Relaxed surfaces of Y2Si3O3N4 (P-421m)

Miller indices refer to the conventional cell with roughly a = 7.6 Å, c = 4.9 Å. A slab's termination, or an adsorbate's site, needn't be the most stable one. Unless it was free, the lattice is the bulk crystal's, which may come from another functional.

A (201) slab (32 N, 24 O, 24 Si and 16 Y atoms), relaxed in PBEsol with the first 40 atoms held:
96
Lattice="7.5781 0 0 0 12.3607 0 0 0 27.5297" pbc="T T F"
Si 6.476 6.278 11.562
O 3.789 10.852 11.709
Y 6.291 2.686 11.797
Y 5.076 8.843 11.779
N 0.581 0.801 11.898
N 1.267 10.403 12.097
O 0.992 3.7 12.21
O 4.781 0.903 12.326
Si 3.789 5.392 12.268
Si 0 11.572 12.268
N 5.056 6.561 12.44
N 4.37 3.802 12.639
Y 2.502 1.917 12.739
O 0 6.112 12.827
Y 1.287 8.121 12.757
Si 2.687 10.685 12.975
Si 1.102 4.927 13.303
N 2.522 5.848 13.358
O 6.586 8.773 13.637
N 3.208 9.213 13.629
N 6.997 11.608 13.9
O 2.797 12.048 13.893
N 6.311 2.612 14.171
Si 4.891 3.533 14.227
Si 6.476 10.136 14.555
O 3.789 2.348 14.703
Y 5.076 0.339 14.772
Y 6.291 6.543 14.79
N 0.581 4.659 14.891
N 1.267 1.899 15.09
O 0.992 7.557 15.204
Si 0 3.069 15.262
O 4.781 4.761 15.319
Si 3.789 9.249 15.262
N 5.056 10.418 15.433
N 4.37 7.659 15.632
Y 2.502 5.774 15.733
O 0 9.969 15.82
Y 1.287 11.978 15.751
Si 2.687 2.182 15.968
O 6.613 0.84 7.755
N 7.166 3.86 8.033
N 6.292 7.197 8.238
Si 6.519 2.328 8.363
O 3.633 7.133 8.471
Si 4.949 8.074 8.484
Y 5.445 5 8.741
Y 6.624 11.228 8.831
N 0.5 9.425 8.893
N 4.918 2.754 8.989
O 4.697 9.577 8.965
Si 0.028 7.827 9.256
N 1.151 6.508 9.385
O 1.084 12.085 9.387
Si 3.863 1.609 9.524
N 4.352 0.016 9.644
Y 1.095 4.262 9.712
Y 2.268 10.257 9.788
O 7.365 2.106 9.891
Si 2.715 6.794 9.895
N 2.407 2.09 10.209
Si 1.034 1.062 10.29
N 3.372 5.372 10.546
O 6.585 4.866 10.701
O 2.891 8.187 10.842
N 6.884 7.782 10.883
N 6.31 11.116 11.169
Si 4.879 12.019 11.21
Si 1.09 8.802 16.319
N 2.521 9.705 16.36
N 3.095 0.679 16.647
O 6.68 0.274 16.688
O 2.796 3.595 16.828
N 7.161 3.089 16.984
Si 4.823 7.398 17.24
N 6.196 6.37 17.321
Si 6.504 1.667 17.635
O 3.576 6.355 17.639
Y 6.057 10.564 17.742
Y 4.884 4.198 17.817
N 0.563 8.444 17.886
Si 0.074 6.851 18.006
N 4.94 1.953 18.144
O 4.873 8.736 18.143
Si 3.817 0.634 18.274
N 1.129 5.706 18.54
O 0.908 11.244 18.565
N 4.289 11.396 18.637
Y 2.835 9.593 18.699
Y 1.656 3.461 18.789
Si 1.16 0.386 19.045
O 7.422 1.327 19.059
Si 2.73 6.133 19.167
N 2.503 1.263 19.292
N 3.377 4.6 19.497
O 2.824 7.62 19.775

A (101) slab (24 N, 18 O, 18 Si and 12 Y atoms), relaxed in PBEsol:
72
Lattice="7.5781 0 0 0 9.0148 0 0 0 28.9423" pbc="T T F"
O 6.553 8.734 7.57
Y 6.55 6.706 8.12
O 0.952 6.876 8.738
Si 6.464 0.765 8.804
N 7.169 2.256 9.08
N 4.578 7.175 9.187
N 4.816 0.955 9.386
Si 3.865 8.635 9.589
N 6.333 5.341 10.109
Si 1.026 7.708 10.104
O 7.275 8.81 10.097
Y 5.338 3.02 10.203
N 2.383 8.732 10.368
O 3.748 4.895 10.524
Si 4.859 6.126 10.497
Y 1.067 1.879 10.711
N 1.178 4.079 11.182
Si 7.563 5.297 11.37
N 0.668 6.889 11.57
Si 2.763 4.223 11.718
N 3.446 2.665 11.817
O 6.545 2.086 11.875
O 4.753 6.952 11.937
Y 6.373 8.618 12.228
Y 2.521 7.651 12.742
O 0.968 0.497 12.839
N 6.727 4.801 12.829
Si 6.435 3.161 13.123
O 2.909 5.199 13.081
N 4.354 0.428 13.267
Si 3.833 2.088 13.4
N 5.088 3.052 14.143
Si 1.092 1.339 14.244
O 0.05 2.67 14.19
Y 5.067 5.477 14.208
N 6.315 7.85 14.403
N 2.526 2.188 14.539
Y 1.278 4.561 14.734
Si 4.881 8.698 14.699
N 1.299 6.985 14.8
O 3.839 7.367 14.752
Si 0.043 7.95 15.542
N 0.565 0.595 15.676
Si 2.646 6.876 15.819
O 6.698 4.839 15.861
O 4.757 0.526 16.104
N 2.938 5.236 16.113
Y 6.31 2.386 16.2
Y 2.584 1.419 16.714
O 0.964 3.085 17.006
N 7.235 7.372 17.125
O 2.756 7.952 17.067
Si 6.552 5.814 17.225
N 4.457 3.148 17.373
Si 3.774 4.741 17.572
N 4.967 5.959 17.76
Y 4.856 8.159 18.231
Si 1.07 3.911 18.445
O 7.537 5.142 18.418
N 6.172 1.305 18.575
Y 1.549 7.017 18.739
O 3.486 1.227 18.845
Si 4.815 2.329 18.838
N 2.544 4.697 18.834
Si 0.076 1.403 19.353
N 1.027 0.068 19.557
N 0.789 2.862 19.755
N 3.38 7.782 19.863
Si 2.675 0.258 20.138
O 4.741 3.161 20.205
Y 2.761 3.332 20.822
O 2.764 1.303 21.372

A (211) slab (32 N, 24 O, 24 Si and 16 Y atoms), relaxed in PBEsol with the first 41 atoms held:
96
Lattice="9.0148 0 0 3.7258 11.172 0 0 0 26.3054" pbc="T T F"
O 10.049 3.961 11.306
Si 10.627 5.544 11.269
O 10.006 11.048 11.343
Y 8.766 0.332 11.362
N 5.324 2.56 11.738
N 3.218 5.286 11.739
Y 2.953 2.646 11.844
Y 7.16 6.383 11.792
Si 4.507 8.458 11.801
Si 6.911 10.11 11.826
Si 8.774 3.173 12.078
Si 5.299 0.92 12.156
O 9.646 6.439 12.244
Y 10.329 8.734 12.307
N 7.957 8.846 12.384
N 5.288 9.847 12.374
N 3.693 0.472 12.451
N 9.624 1.946 12.879
O 7.979 4.304 12.973
N 3.657 7.758 13.087
Si 3.726 6.032 13.218
N 5.349 5.506 13.524
O 11.673 10.492 13.529
O 5.877 1.009 13.738
O 3.635 2.892 14.127
Y 6.122 3.348 14.146
O 7.405 6.976 14.09
Si 7.982 8.56 14.053
N 2.68 5.576 14.523
N 9.588 8.302 14.523
Si 7.152 0.302 14.585
Si 9.555 1.954 14.61
Y 9.323 5.662 14.628
Y 4.515 9.399 14.576
Si 2.655 3.936 14.94
Si 6.13 6.189 14.863
O 7.001 9.454 15.028
Y 3.958 0.578 15.091
N 1.587 0.69 15.168
N 7.933 1.69 15.158
N 10.064 3.488 15.235
Si 9.076 0.268 7.967
O 5.778 6.158 8.081
O 8.139 4.433 8.204
N 5.135 10.392 8.187
O 3.572 0.951 8.289
Si 4.213 2.591 8.399
N 11.489 10.578 8.64
O 3.662 7.826 8.708
Y 5.908 8.307 8.796
Si 7.035 5.413 8.869
N 5.706 2.061 9.103
Y 9.651 3.259 9.1
Si 2.449 0.115 9.2
Y 9.248 10.994 9.189
Si 11.677 8.984 9.257
Si 9.447 7.088 9.436
Y 4.049 5.573 9.511
N 7.808 6.877 9.487
O 3.155 3.333 9.561
N 10.528 5.807 9.577
N 10.031 8.623 9.593
N 7.083 10.12 10.064
O 1.573 1.183 10.162
N 6.245 4.731 10.246
Si 6.323 2.996 10.398
N 8.001 2.504 10.709
O 5.349 7.451 10.818
O 3.239 9.197 10.874
N 7.037 5.003 15.68
O 5.317 7.312 15.743
N 9.917 10.796 15.823
Si 10.106 9.085 16.018
O 5.293 2.373 16.199
N 11.796 8.697 16.207
O 3.128 4.042 16.548
Si 1.524 0.495 16.861
Y 3.471 6.444 16.91
O 10.107 5.873 17.13
O 5.015 10.052 17.072
N 3.16 1.07 17.303
Si 4.484 3.337 17.262
N 8.995 8.51 17.252
Y 7.292 1.263 17.387
Si 6.875 4.786 17.469
Y 9.866 3.545 17.634
Si 8.932 6.919 17.611
Y 6.278 8.185 17.641
O 0.504 1.42 17.665
Si 3.464 9.279 17.707
N 5.174 4.753 17.804
N 7.775 3.422 17.922
N 3.248 2.153 18.003
N 7.482 6.32 18.121
O 11.658 10.507 18.322
N 4.252 7.929 18.367

A (110) slab (16 N, 12 O, 12 Si and 8 Y atoms), relaxed in PBEsol with the first 20 atoms held:
48
Lattice="4.8826 0 0 0 10.717 0 0 0 26.4342" pbc="T T F"
Si 4.615 1.121 11.606
O 1.372 1.277 11.606
O 3.971 2.679 11.606
O 1.372 4.082 11.606
Si 4.615 4.237 11.606
Y 2.456 6.218 11.606
O 0.912 8.038 11.606
Y 2.456 9.857 11.606
N 3.854 0.485 12.978
N 3.854 4.873 12.978
O 3.51 8.038 13.009
Si 0.267 8.038 13.164
Y 2.426 2.679 13.426
N 1.029 6.666 13.8
N 1.029 9.41 13.8
Si 0 0 14.285
Si 0 5.359 14.285
N 1.029 1.307 14.77
N 1.029 4.051 14.77
Y 2.426 8.038 15.145
O 3.499 2.679 7.742
Si 0.168 2.679 7.933
N 1.022 1.322 8.337
N 1.022 4.037 8.337
Si 0.239 0.116 9.175
Si 0.239 5.242 9.175
N 0.992 6.64 9.484
N 0.992 9.436 9.484
Y 2.507 2.679 9.686
Si 0.223 8.038 10.052
N 3.827 0.581 10.173
N 3.827 4.778 10.173
O 3.519 8.038 10.412
Si 0.373 2.679 15.604
N 3.843 5.801 15.58
N 3.843 10.274 15.58
O 3.597 2.679 15.759
Y 2.413 0.774 16.811
Y 2.413 4.584 16.811
O 3.983 8.038 16.764
Si 4.525 6.449 17.014
O 1.284 6.636 16.967
O 1.284 9.439 16.967
Si 4.525 9.626 17.014
O 1.129 2.679 17.1
N 3.6 6.026 18.344
N 3.6 10.049 18.344
Y 2.538 8.038 18.483

A (111) slab (24 N, 18 O, 18 Si and 12 Y atoms), relaxed in PBEsol with the first 29 atoms held:
72
Lattice="9.0148 0 0 2.6445 8.6182 0 0 0 26.3605" pbc="T T F"
Si 2.944 0.782 11.131
Si 7.441 6.895 11.131
O 2.118 4.897 11.259
N 3.794 2.201 11.492
N 9.047 7.291 11.492
Y 3.975 6.27 11.897
O 9.062 3.366 12.003
O 2.149 0.001 12.343
O 6.461 6.363 12.343
Si 1.322 4.309 12.576
O 6.821 1.71 12.979
Y 9.307 1.285 13.144
Si 3.726 2.754 13.133
Y 7.144 4.211 13.144
Si 9.555 7.063 13.133
N 4.772 4.13 13.253
N 11.178 7.659 13.253
N 2.103 3.18 13.567
N 9.487 5.387 13.567
Si 5.84 0.985 14.086
N 4.234 1.504 14.221
N 8.51 7.916 14.221
O 4.22 6.451 14.264
Y 6.138 7.869 14.348
Si 4.797 4.94 14.74
Si 2.944 7.446 14.74
O 8.488 2.942 14.868
N 1.15 0.247 15.101
N 6.403 5.336 15.101
O 4.979 7.012 7.892
O 2.657 5.296 8.265
Y 6.742 8.315 8.381
O 4.545 1.789 8.801
Si 3.908 6.221 8.794
O 8.873 8.13 8.801
O 9.593 3.759 9.412
Y 3.027 3.287 9.496
Y 9.86 6.239 9.496
N 2.096 0.984 9.662
N 7.386 6.025 9.662
Si 0.6 0.298 9.888
Si 6.29 4.795 9.888
N 4.662 5.077 9.907
N 3.036 7.276 9.907
Y 6.065 1.151 10.393
Si 8.568 3.002 10.388
N 8.447 1.293 10.484
N 6.899 3.387 10.484
O 6.783 8.346 10.667
Y 10.314 4.292 15.442
O 6.353 1.364 15.633
O 3.771 4.435 15.906
O 2.161 6.613 15.906
Si 7.622 2.302 16.233
Si 1.01 0.825 16.759
Y 4.485 2.443 16.804
Si 6.915 5.033 16.759
Y 9.481 7.88 16.804
N 1.889 2.332 16.917
N 8.614 5.431 16.917
N 8.364 1.012 17.059
N 6.607 3.39 17.059
O 4.539 0.023 17.221
Si 5.93 7.715 17.687
N 5.982 6.075 17.787
N 4.377 8.246 17.787
Y 3.555 5.959 17.891
Si 2.057 3.185 18.354
Si 9.478 5.341 18.354
N 3.555 3.782 18.58
N 10.488 6.598 18.58
O 9.696 3.835 19.022

A (311) slab (40 N, 30 O, 30 Si and 20 Y atoms), relaxed in PBEsol with the first 49 atoms held:
120
Lattice="9.0148 0 0 1.0813 14.4584 0 0 0 27.1059" pbc="T T F"
O 0.631 3.231 11.379
N 6.406 13.786 11.63
O 9.602 9.153 11.74
Y 9.847 11.527 11.69
Y 4.034 13.89 11.717
O 7.361 11.076 11.758
Si 9.855 14.453 11.846
O 2.658 7.456 11.859
N 3.657 4.688 11.953
Si 3.726 3.019 12.413
Si 4.266 10.248 12.413
Si 6.381 12.257 12.356
O 7.979 1.277 12.505
Si 7.982 5.661 12.746
Si 1.863 8.623 12.707
N 4.775 11.874 12.732
N 5.349 2.562 12.815
N 1.691 13.403 12.867
N 2.644 10.096 13.002
O 7.405 4.114 13.087
Y 4.515 6.585 13.097
Y 7.684 8.991 13.151
N 5.312 9.115 13.204
N 0.573 5.498 13.257
O 7.001 6.726 13.531
Y 6.122 0.564 13.841
N 2.68 2.823 13.781
O 3.635 0.113 13.91
Y 0.308 2.928 13.868
O 6.958 12.649 13.891
Si 6.13 3.49 13.997
O 9.029 10.951 14.011
N 1.013 8.184 14.104
Si 2.655 1.294 14.507
Si 1.081 6.515 14.565
Si 1.622 13.744 14.565
O 5.334 4.772 14.657
N 1.049 0.911 14.883
Si 5.338 9.157 14.897
Si 8.233 12.118 14.858
N 6.98 2.44 15.018
N 2.704 6.058 14.966
O 4.76 7.61 15.239
Y 1.871 10.08 15.248
N 9.014 13.591 15.153
Y 5.04 12.486 15.302
N 6.944 8.993 15.408
N 2.668 12.611 15.356
O 4.357 10.222 15.682
N 1.312 12.373 7.734
Si 1.177 10.901 8.401
O 4.763 11.453 8.475
Si 5.401 12.95 8.643
O 4.392 14.166 8.694
N 1.725 1.951 8.84
N 2.511 9.892 8.799
Y 1.906 14.077 8.86
Y 4.061 1.968 9.102
N 6.942 12.779 9.104
N 8.912 10.199 9.304
O 3.051 5.665 9.529
Si 3.569 10.922 9.612
N 6.166 1.211 9.734
O 1.029 7.481 9.749
Y 6.676 10.507 9.739
O 5.189 3.878 9.764
Y 3.255 7.923 9.759
Si 9.072 8.709 10.139
Si 7.455 14.061 10.24
O 2.92 12.292 10.31
Si 4.325 5.101 10.419
N 7.407 8.384 10.448
Si 1.593 2.162 10.489
N 5.184 6.611 10.643
Si 6.824 6.843 10.624
N 9.085 13.54 10.635
N 4.479 9.927 10.663
O 1.053 0.618 10.988
Y 6.897 2.835 10.981
N 7.914 5.646 11.024
Y 1.369 5.43 11.076
N 3.198 1.966 11.154
N 9.087 6.361 15.94
O 1.03 3.68 15.997
Y 3.434 4.032 15.95
O 5.354 0.017 16.113
O 3.181 1.561 16.129
Y 6.808 6.433 16.088
Si 3.444 7.024 16.14
N 7.306 11.716 16.205
Si 4.718 1.355 16.683
Si 9.113 4.856 16.74
O 2.65 8.321 16.697
Si 7.411 10.085 16.727
Si 6.983 2.777 16.777
N 7.516 4.416 16.913
N 5.232 2.834 17.109
N 9.036 9.689 17.074
Si 2.798 12.722 17.055
Y 0.9 1.571 17.269
N 4.059 5.932 17.311
O 2.041 11.226 17.293
Y 8.527 13.629 17.447
N 7.801 1.501 17.538
N 4.37 12.415 17.519
O 1.827 13.914 17.641
N 6.247 9.796 18.013
Y 0.786 7.864 18.068
O 0.903 5.298 18.205
O 7.442 7.265 18.167
Y 3.919 10.237 18.155
O 2.346 3.114 18.339
Si 0.82 10.629 18.344
Si 6.281 8.279 18.629
O 9.016 11.96 18.746
Si 2.218 4.591 18.881
Si 4.094 6.41 18.964
N 1.76 9.479 19.155
N 4.901 7.78 19.383
N 3.074 5.524 19.918

A (221) slab (40 N, 30 O, 30 Si and 20 Y atoms), relaxed in PBEsol with the first 46 atoms held:
120
Lattice="10.717 0 0 5.3585 11.1388 0 0 0 27.7172" pbc="T T F"
Si 4.237 7.038 11.78
Si 11.838 7.038 11.78
Si 5.359 1.703 11.909
Si 10.717 1.703 11.909
N 6.666 2.838 11.979
N 9.41 2.838 11.979
Y 2.679 4.243 12.323
O 8.038 8.071 12.348
O 8.038 11.024 12.368
O 8.038 5.394 12.478
N 5.844 0.172 12.56
N 10.232 0.172 12.56
N 4.873 5.71 12.617
N 11.202 5.71 12.617
O 4.082 8.475 12.569
O 11.994 8.475 12.569
N 1.307 2.371 12.829
N 4.051 2.371 12.829
Si 2.679 1.398 13.021
Y 6.218 9.425 13.091
Y 9.857 9.425 13.091
Si 8.038 6.757 13.404
Y 8.038 3.416 13.83
O 13.396 10.753 13.819
Si 6.48 0.179 14.129
Si 9.596 0.179 14.129
Si 5.359 5.983 14.258
Si 10.717 5.983 14.258
N 6.666 7.119 14.328
N 9.41 7.119 14.328
O 2.679 1.213 14.697
O 2.679 4.166 14.717
Y 13.396 8.524 14.672
O 8.038 9.675 14.827
O 6.635 1.617 14.918
O 9.44 1.617 14.918
N 5.844 4.452 14.909
N 10.232 4.452 14.909
N 4.873 9.99 14.966
N 11.202 9.99 14.966
N 4.051 6.652 15.178
N 12.024 6.652 15.178
Y 4.499 2.567 15.44
Y 11.577 2.567 15.44
Si 13.396 5.678 15.37
Si 8.038 11.037 15.753
O 13.396 10.804 7.59
N 5.404 2.761 8.09
N 10.672 2.761 8.09
O 13.396 7.895 8.115
Y 6.309 0.957 8.607
Y 9.767 0.957 8.607
Si 13.396 9.463 8.555
O 2.679 2.283 8.93
Y 13.396 6.046 9.239
Si 4.274 2.79 9.292
Si 11.802 2.79 9.292
N 12.025 9.811 9.588
N 14.767 9.811 9.588
Si 5.215 8.692 9.923
Si 10.861 8.692 9.923
O 8.038 3.944 9.974
O 8.038 1.224 10.108
O 4.07 4.264 10.124
O 12.006 4.264 10.124
O 8.038 6.634 10.124
Y 2.679 0.207 10.169
N 4.841 7.067 10.163
N 11.234 7.067 10.163
N 0.671 1.389 10.321
N 4.687 1.389 10.321
N 6.725 9.23 10.33
N 9.351 9.23 10.33
Si 8.038 8.156 10.628
Y 6.278 5.045 10.788
Y 9.798 5.045 10.788
Si 8.038 2.653 10.981
O 13.396 6.504 11.433
Y 13.396 10.397 11.54
O 8.038 3.836 16.117
Y 8.038 7.722 16.277
Si 6.511 4.446 16.463
Si 9.564 4.446 16.463
N 1.284 0.27 16.626
N 4.074 0.27 16.626
Si 5.382 10.209 16.636
Si 10.694 10.209 16.636
O 2.679 5.503 17.044
Y 8.038 1.577 17.124
O 2.679 2.831 17.216
N 5.879 8.693 17.216
N 10.197 8.693 17.216
O 6.662 5.86 17.251
O 9.413 5.86 17.251
N 5.876 3.139 17.376
N 10.199 3.139 17.376
N 12.072 10.826 17.452
N 14.721 10.826 17.452
Si 13.396 9.892 17.725
O 13.396 8.27 17.775
Y 4.654 6.873 17.981
Y 11.421 6.873 17.981
Si 2.679 4.222 18.13
O 8.038 8.34 18.451
Y 2.679 0.54 18.574
Si 5.505 3.872 18.881
Si 10.571 3.872 18.881
Si 6.451 8.821 18.88
Si 9.624 8.821 18.88
N 4.06 4.602 19.021
N 12.015 4.602 19.021
O 8.038 1.782 19.27
O 6.593 10.355 19.367
O 9.482 10.355 19.367
Y 8.038 6.325 19.577
N 5.972 7.403 19.649
N 10.104 7.403 19.649
Si 8.038 3.238 19.853
N 6.688 4.175 20.005
N 9.388 4.175 20.005

A (310) slab (40 N, 30 O, 30 Si and 20 Y atoms), relaxed in PBEsol with the first 44 atoms held:
120
Lattice="4.8826 0 0 0 23.964 0 0 0 27.7739" pbc="T T F"
N 1.029 22.954 11.641
Si 0.267 0.501 11.686
Y 2.426 12.366 11.92
Y 2.456 16.345 11.875
Si 4.615 4.597 11.992
O 1.372 4.737 12.062
N 3.854 8.567 12.443
N 1.029 10.538 12.509
N 3.854 14.529 12.501
O 3.971 5.991 12.689
O 0.912 17.973 12.689
N 1.029 1.444 12.868
N 3.854 3.415 12.935
N 3.854 21.417 12.877
O 1.372 7.245 13.316
Si 4.615 7.385 13.386
Y 2.456 19.601 13.503
Y 2.426 23.58 13.458
Si 0.267 11.481 13.691
N 1.029 12.992 13.736
O 3.51 11.411 13.831
Si 0 2.396 13.887
Si 0 14.378 13.887
O 3.51 17.346 13.943
N 1.029 15.765 14.038
Si 0.267 17.276 14.082
Y 2.426 5.177 14.316
Y 2.456 9.156 14.271
Si 4.615 21.372 14.388
O 1.372 21.511 14.458
N 3.854 1.378 14.839
N 1.029 3.349 14.905
N 3.854 7.34 14.897
O 0.912 10.784 15.085
O 3.971 22.766 15.085
N 3.854 14.228 15.273
N 1.029 18.219 15.265
N 3.854 20.19 15.331
O 1.372 0.056 15.712
Si 4.615 0.195 15.782
Y 2.456 12.411 15.899
Y 2.426 16.39 15.854
Si 0.267 4.291 16.088
N 1.029 5.803 16.133
O 0.788 8.747 7.856
N 3.521 11.824 8.075
N 1.218 15.544 8.175
N 4.869 0.027 8.476
N 0.571 3.24 8.479
Y 2.249 13.597 8.566
O 1.553 21.685 8.634
Y 2.393 9.878 8.797
Si 4.788 1.785 8.945
Si 0.154 22.421 8.892
Si 0.264 7.832 9.082
Si 0.141 4.695 9.191
N 0.848 6.19 9.207
Si 0.489 16.539 9.214
O 3.507 7.92 9.297
O 3.207 1.797 9.355
Si 4.417 11.814 9.48
O 1.18 11.945 9.589
Y 2.556 23.732 9.691
N 0.989 18.111 9.813
Y 2.42 19.895 9.753
N 3.968 21.706 9.989
O 3.909 13.377 10.151
O 0.82 1.383 10.36
N 4.187 16.126 10.384
N 3.887 4.491 10.46
N 1.005 8.651 10.462
N 3.793 10.736 10.656
Y 2.421 7.004 10.981
O 1.41 14.414 11.032
Si 4.655 14.599 11.017
Y 2.411 2.907 11.204
Si 0.264 18.675 11.26
O 3.516 18.779 11.446
Si 4.858 9.618 11.47
N 1.057 20.206 11.456
Si 0.017 21.567 11.527
O 3.514 0.417 11.64
O 3.501 4.23 16.049
Si 4.868 7.193 16.29
Si 4.877 19.173 16.283
O 3.542 10.184 16.393
Y 2.451 2.142 16.538
N 1.023 8.569 16.482
Si 0.294 10.097 16.55
Y 2.391 22.06 16.75
Si 4.631 14.234 16.765
O 1.396 14.362 16.798
N 3.861 18.144 17.176
N 3.804 0.16 17.294
O 0.708 3.39 17.436
O 3.996 15.63 17.434
N 0.971 20.209 17.395
N 3.82 6.919 17.617
N 1.041 11.047 17.782
N 3.893 13.042 17.751
Y 2.368 5.203 18.133
O 1.339 16.863 18.097
Si 4.581 16.985 18.261
O 3.076 3.007 18.404
Y 2.577 8.672 18.368
Si 0.097 21.285 18.351
Si 0.021 0.309 18.612
Si 0.392 12.389 18.576
O 3.437 20.948 18.591
N 0.853 22.739 18.598
Y 2.517 18.672 18.846
Si 4.62 3.263 18.893
O 1.397 6.988 19.019
Y 2.534 14.74 19.072
Si 4.675 6.664 19.163
N 4.61 4.916 19.331
N 0.369 1.701 19.374
N 1.071 13.391 19.679
N 3.713 17.077 19.675
O 3.916 7.857 19.959
